Relaxed point defects in SrPbBr2F2 (P4mm)

Each is one defect in a periodic cell, named by the atoms that it adds and removes. Nearby atoms may have rearranged, and its site needn't be the most stable one. Unless it was free, the lattice is the bulk crystal's, which may come from another functional.

Pb in place of one Br atom (Br15F16Pb9Sr8, charge +1), loosely relaxed in r2SCAN:
48
Lattice="0 8.409 -7.5426 8.409 0 -7.5426 -8.409 0 -7.5426" pbc="T T T"
Br 0.016 4.2 -18.603
Br 4.206 8.393 -18.604
Br -1.649 6.756 -16.62
Br 2.131 6.276 -16.34
Sr 0.038 4.175 -15.104
Sr 4.232 8.369 -15.104
Sr 0.004 8.404 -14.635
F -2.08 4.372 -13.935
F -4.025 6.324 -13.941
F 2.16 4.18 -13.754
F 4.228 6.247 -13.754
F 0.056 2.065 -13.722
F 0.049 6.207 -13.669
F 6.345 8.35 -13.719
F 2.2 8.358 -13.669
Pb 2.211 2.205 -12.453
Pb 6.205 6.193 -12.454
Pb -2.184 6.222 -12.316
Pb 2.089 6.32 -12.154
Pb -2.071 2.071 -12.043
Pb -6.339 6.336 -12.048
Br -4.204 4.201 -11.191
Br 0.001 8.406 -11.16
Br -4.199 0.01 -11.062
Br -0.012 4.199 -11.061
Br 4.207 4.199 -11.02
Pb -0.012 0.01 -10.938
Br 1.652 1.646 -9.078
Br 2.105 6.302 -8.853
Br -6.302 2.101 -8.832
Br -2.134 2.13 -8.796
Br 6.307 2.099 -8.849
Br -2.103 6.301 -8.833
Sr -4.204 4.201 -7.681
Sr -4.227 0.033 -7.564
Sr -0.034 4.224 -7.567
Sr 4.207 4.201 -7.559
Sr 0.002 8.405 -7.595
F 4.035 2.079 -6.394
F 2.083 4.023 -6.399
F -6.337 0.048 -6.18
F -4.224 2.155 -6.212
F -2.156 4.221 -6.213
F -0.051 6.332 -6.183
F -2.195 0.043 -6.129
F -0.046 2.193 -6.13
Pb 2.185 2.181 -4.775
Pb -2.083 2.08 -4.614

Pb in place of one Br atom (Br15F16Pb9Sr8, charge +3), relaxed in r2SCAN:
48
Lattice="0 8.409 -7.5426 8.409 0 -7.5426 -8.409 0 -7.5426" pbc="T T T"
Br 0.003 4.276 -18.637
Br 4.131 8.403 -18.638
Br 1.828 6.581 -16.459
Br -1.84 6.568 -16.434
Sr 0.005 4.205 -15.101
Sr 4.201 8.403 -15.101
Sr 0.002 8.407 -14.395
F -2.162 4.214 -13.857
F -4.192 6.244 -13.854
F 2.151 4.204 -13.841
F 4.202 6.256 -13.841
F -0.004 2.065 -13.746
F -6.341 8.399 -13.743
F 0 6.169 -13.582
F -2.235 8.403 -13.58
F 2.238 8.406 -13.58
Pb -2.229 2.226 -12.528
Pb 2.222 2.219 -12.505
Pb -6.177 6.178 -12.524
Pb 6.189 6.186 -12.506
Pb -2.132 6.271 -12.105
Pb 2.121 6.288 -12.086
Br -4.128 0 -11.097
Br -0.001 4.126 -11.098
Br 4.206 4.202 -11.09
Br 0.002 8.405 -11.11
Br -4.202 4.199 -10.996
Pb 0.001 0.004 -10.307
Br -1.832 1.832 -8.912
Br 1.836 1.834 -8.895
Br 6.303 2.103 -8.85
Br 2.107 6.299 -8.85
Br -6.31 2.093 -8.846
Br -2.095 6.307 -8.844
Sr -4.202 4.2 -7.671
Sr 4.203 4.201 -7.723
Sr -4.2 0.001 -7.556
Sr -0.001 4.199 -7.554
Sr 0.002 8.406 -7.634
F -4.2 2.146 -6.298
F 4.194 2.16 -6.314
F -2.148 4.2 -6.297
F 2.164 4.19 -6.31
F 6.342 0.004 -6.204
F 0.007 6.341 -6.2
F 0.004 2.234 -6.037
Pb 2.135 2.133 -4.562
Pb -2.118 2.114 -4.54

Pb in place of one Br atom (Br15F16Pb9Sr8, charge -1), loosely relaxed in r2SCAN:
48
Lattice="0 8.409 -7.5426 8.409 0 -7.5426 -8.409 0 -7.5426" pbc="T T T"
Pb -0.016 8.404 -18.836
Br -0.009 4.178 -18.607
Br -4.228 8.394 -18.607
Br -1.995 6.407 -16.355
Br 2.01 6.403 -16.408
Sr -0.01 4.186 -15.071
Sr -4.215 8.397 -15.076
Sr -4.202 4.202 -15.047
Sr 0.002 8.407 -14.826
F 0.045 2.062 -13.805
F -2.088 4.311 -13.791
F 2.098 4.351 -13.839
F -4.088 6.318 -13.796
F 4.072 6.311 -13.835
F 6.347 8.366 -13.801
F 0.019 6.272 -13.685
F 2.137 8.388 -13.687
Pb 2.165 6.238 -12.263
Pb -2.142 6.264 -12.286
Pb 2.038 2.03 -12.222
Pb 6.354 6.348 -12.24
Pb -2.081 2.072 -12.029
Pb -6.331 6.333 -12.039
Br 4.229 0.01 -11.065
Br -4.205 4.203 -11.096
Br 0.014 4.227 -11.066
Br 0.002 8.405 -11.093
Br 4.208 4.203 -10.926
Br -2.011 2.014 -8.865
Br 2.003 1.995 -8.82
Br -6.273 2.135 -8.828
Br 6.292 2.113 -8.792
Br -2.134 6.273 -8.827
Br 2.117 6.291 -8.795
Sr 0.002 8.407 -7.676
Sr -4.204 4.2 -7.556
Sr 4.222 0.01 -7.528
Sr 0.013 4.217 -7.532
F -6.337 0.034 -6.268
F -4.056 2.094 -6.296
F 4.095 2.087 -6.25
F -2.094 4.069 -6.29
F 2.091 4.084 -6.255
F -0.04 6.34 -6.263
F -2.132 0.015 -6.142
F -0.016 2.133 -6.145
Pb 2.142 2.14 -4.741
Pb -2.167 2.161 -4.72

Pb in place of one Br atom (Br15F16Pb9Sr8, charge -3), loosely relaxed in r2SCAN:
48
Lattice="0 8.409 -7.5426 8.409 0 -7.5426 -8.409 0 -7.5426" pbc="T T T"
Br 0.004 4.173 -18.606
Br 4.233 8.401 -18.606
Pb 0.023 8.399 -18.231
Br 2.164 6.241 -16.355
Br -2.163 6.24 -16.344
Sr -0.005 4.229 -15.112
Sr -4.175 8.403 -15.112
Sr -4.204 4.204 -14.969
Sr 4.205 4.201 -14.952
Sr 0.001 8.407 -14.96
F -0.017 2.117 -13.906
F -6.288 8.387 -13.908
F -2.057 4.34 -13.791
F 2.047 4.364 -13.804
F -4.071 6.351 -13.788
F 4.042 6.361 -13.807
F -0.003 6.299 -13.748
F -2.106 8.402 -13.746
Pb -2.166 6.238 -12.292
Pb 2.175 6.234 -12.274
Pb 1.843 1.84 -12.139
Pb -1.873 1.868 -12.095
Pb -6.54 6.538 -12.089
Pb 6.565 6.563 -12.142
Br -4.235 0 -11.062
Br -4.205 4.203 -11.141
Br -0.001 4.232 -11.064
Br 4.206 4.199 -11.119
Br 0.007 8.401 -11.065
Br -6.265 2.141 -8.809
Br 6.271 2.137 -8.826
Br -2.17 2.164 -8.814
Br 2.165 2.165 -8.8
Br -2.141 6.264 -8.812
Br 2.143 6.264 -8.821
Sr 4.179 0.002 -7.571
Sr 0.004 4.174 -7.57
Sr 0.001 8.407 -7.633
F 6.291 0.013 -6.365
F 0.017 6.287 -6.364
F -4.042 2.044 -6.26
F 4.068 2.056 -6.253
F -2.045 4.037 -6.262
F 2.109 0.001 -6.207
F 0.006 2.105 -6.205
F 2.057 4.069 -6.246
Pb 2.171 2.163 -4.751
Pb -2.173 2.171 -4.732

Pb in place of one Br atom (Br15F16Pb9Sr8, charge +2, atomic moments summing to 0.5 μB), loosely relaxed in r2SCAN:
48
Lattice="0 8.409 -7.5426 8.409 0 -7.5426 -8.409 0 -7.5426" pbc="T T T"
Br 0.008 4.272 -18.645
Br 4.136 8.4 -18.645
Pb 0.004 8.402 -17.697
Br -1.98 6.424 -16.403
Br 1.982 6.425 -16.419
Sr 0.009 4.213 -15.113
Sr 4.194 8.398 -15.113
Sr 0 8.408 -14.478
F -0.004 2.078 -13.792
F -2.147 4.193 -13.831
F 2.132 4.182 -13.804
F -4.212 6.259 -13.831
F 4.224 6.275 -13.804
F -6.327 8.4 -13.793
F -0.001 6.181 -13.605
F -2.225 8.403 -13.604
F 2.226 8.407 -13.605
Pb -2.182 2.18 -12.502
Pb 2.166 2.162 -12.45
Pb -6.226 6.226 -12.502
Pb 6.245 6.241 -12.45
Pb -2.149 6.255 -12.141
Pb 2.13 6.279 -12.126
Br -4.134 0.005 -11.103
Br -0.007 4.131 -11.103
Br 4.205 4.201 -11.122
Br 0.001 8.405 -11.131
Br -4.204 4.201 -11.03
Br -1.982 1.98 -8.874
Br 1.984 1.98 -8.861
Br -6.303 2.099 -8.859
Br 6.304 2.104 -8.868
Br -2.102 6.302 -8.86
Br 2.107 6.3 -8.868
Sr 4.205 4.202 -7.703
Sr 0.001 8.406 -7.65
Sr -4.191 0.006 -7.571
Sr -4.203 4.201 -7.619
Sr -0.007 4.19 -7.57
F -4.223 2.129 -6.261
F 4.215 2.146 -6.288
F -2.131 4.222 -6.26
F 2.149 4.211 -6.288
F 6.33 0.003 -6.25
F 0.006 6.326 -6.25
F 0.004 2.224 -6.061
Pb -2.128 2.126 -4.582
Pb 2.15 2.148 -4.598

Pb in place of one Br atom (Br15F16Pb9Sr8, charge -2, atomic moments summing to 0.5 μB), loosely relaxed in r2SCAN:
48
Lattice="0 8.409 -7.5426 8.409 0 -7.5426 -8.409 0 -7.5426" pbc="T T T"
Br -0.002 4.168 -18.606
Br -4.24 8.403 -18.605
Br 4.237 8.407 -18.605
Pb 0.034 8.396 -18.548
Br 2.106 6.297 -16.379
Br -2.089 6.314 -16.343
Sr -0.004 4.207 -15.093
Sr -4.197 8.4 -15.094
Sr -4.204 4.203 -15.011
Sr 4.204 4.201 -15.024
Sr 0.001 8.406 -14.983
F 0.012 2.11 -13.836
F -2.07 4.325 -13.789
F 2.072 4.35 -13.806
F -4.086 6.338 -13.784
F 4.055 6.335 -13.811
F 6.297 8.397 -13.837
F 0.01 6.303 -13.74
F 2.104 8.397 -13.742
Pb 2.161 6.247 -12.276
Pb -2.136 6.267 -12.307
Pb 1.952 1.946 -12.182
Pb 6.455 6.45 -12.192
Pb -1.994 1.992 -12.055
Pb -6.426 6.425 -12.049
Br -4.208 4.207 -11.143
Br 0.006 4.237 -11.063
Br 0.002 8.406 -11.074
Br 4.203 4.201 -11.01
Br -6.27 2.134 -8.813
Br -2.111 2.108 -8.837
Br 2.092 2.089 -8.802
Br 6.29 2.118 -8.801
Br -2.134 6.27 -8.814
Br 2.122 6.287 -8.799
Sr 4.199 0.003 -7.553
Sr 0.008 4.195 -7.553
Sr 0.001 8.407 -7.598
F -6.295 0.008 -6.296
F -4.055 2.068 -6.265
F -2.07 4.049 -6.269
F -0.01 6.294 -6.297
F -2.102 0.005 -6.197
F -0.006 2.1 -6.199
F 4.082 2.068 -6.249
F 2.07 4.083 -6.242
Pb 2.141 2.135 -4.765
Pb -2.158 2.157 -4.735
